Relaxed structures from a DFT study of gaseous ScCl3(NHMe2); name: trichloro(dimethylamine)scandium

They can include metastable forms and fragments. An ion may have rearranged or come apart. Learned potentials proposed many of the starting structures.

The cation of ScCl3(NHMe2) (2 C, 3 Cl, 7 H, 1 N and 1 Sc atoms, charge +1, doublet), relaxed in ωB97X-D3(BJ):
14
pbc="F F F"
Sc -2.439 -0.441 2.178
Cl -0.348 -1.347 2.047
Cl -4.246 -1.69 2.56
Cl -2.444 1.231 0.591
C 0.431 -0.619 -1.544
N 0.493 0.448 -0.591
C 1.707 0.998 -0.067
H 1.321 -0.615 -2.188
H 0.4 -1.573 -0.976
H -0.499 -0.541 -2.125
H -0.397 0.757 -0.171
H 1.897 0.517 0.915
H 2.548 0.798 -0.742
H 1.574 2.076 0.112

The anion of ScCl3(NHMe2) (2 C, 3 Cl, 7 H, 1 N and 1 Sc atoms, charge -1, doublet), relaxed in ωB97X-D3(BJ):
14
pbc="F F F"
Sc -1.012 0.767 1.611
Cl 0.676 -0.721 2.611
Cl -3.071 0.502 0.259
Cl -1.129 2.838 2.858
C -0.206 -1.368 -0.688
N -0.065 0.074 -0.471
C 1.299 0.546 -0.696
H 0.118 -1.671 -1.704
H 0.4 -1.899 0.06
H -1.261 -1.646 -0.55
H -0.719 0.56 -1.075
H 1.334 1.639 -0.574
H 1.957 0.098 0.063
H 1.678 0.281 -1.704

The neutral form of ScCl2(NHMe2) (2 C, 2 Cl, 7 H, 1 N and 1 Sc atoms, doublet), relaxed in ωB97X-D3(BJ):
13
pbc="F F F"
Sc -1.876 0.313 0.878
Cl -1.655 2.641 1.148
Cl -3.145 -1.655 0.635
C 0.086 -0.413 -1.317
N 0.154 -0.414 0.158
C 1.291 0.373 0.674
H 1.022 -0.787 -1.766
H -0.752 -1.045 -1.647
H -0.084 0.615 -1.67
H 0.241 -1.377 0.474
H 1.32 0.302 1.77
H 1.147 1.428 0.404
H 2.25 0.018 0.259

The cation of ScCl2(NHMe2) (2 C, 2 Cl, 7 H, 1 N and 1 Sc atoms, charge +1, singlet), relaxed in ωB97X-D3(BJ):
13
pbc="F F F"
Sc 0.695 1.51 -0.954
Cl -0.409 2.218 -2.755
Cl 1.356 2.72 0.802
C 0.922 -1.115 0.686
N 0.086 -0.5 -0.38
C -1.246 -0.055 0.114
H 0.418 -1.993 1.119
H 1.887 -1.428 0.262
H 1.098 -0.377 1.482
H -0.054 -1.177 -1.128
H -1.116 0.81 0.793
H -1.751 -0.842 0.694
H -1.884 0.229 -0.736

The anion of ScCl2(NHMe2) (2 C, 2 Cl, 7 H, 1 N and 1 Sc atoms, charge -1, singlet), relaxed in ωB97X-D3(BJ):
13
pbc="F F F"
Sc -1.831 -0.995 0.526
Cl -1.964 1.311 1.298
Cl -3.87 -2.156 0.955
C 0.292 0.638 -1.313
N 0.329 -0.377 -0.259
C 1.24 -0.027 0.833
H 1.301 0.847 -1.722
H -0.362 0.291 -2.128
H -0.132 1.565 -0.901
H 0.603 -1.276 -0.657
H 1.261 -0.851 1.564
H 0.864 0.873 1.337
H 2.27 0.159 0.468
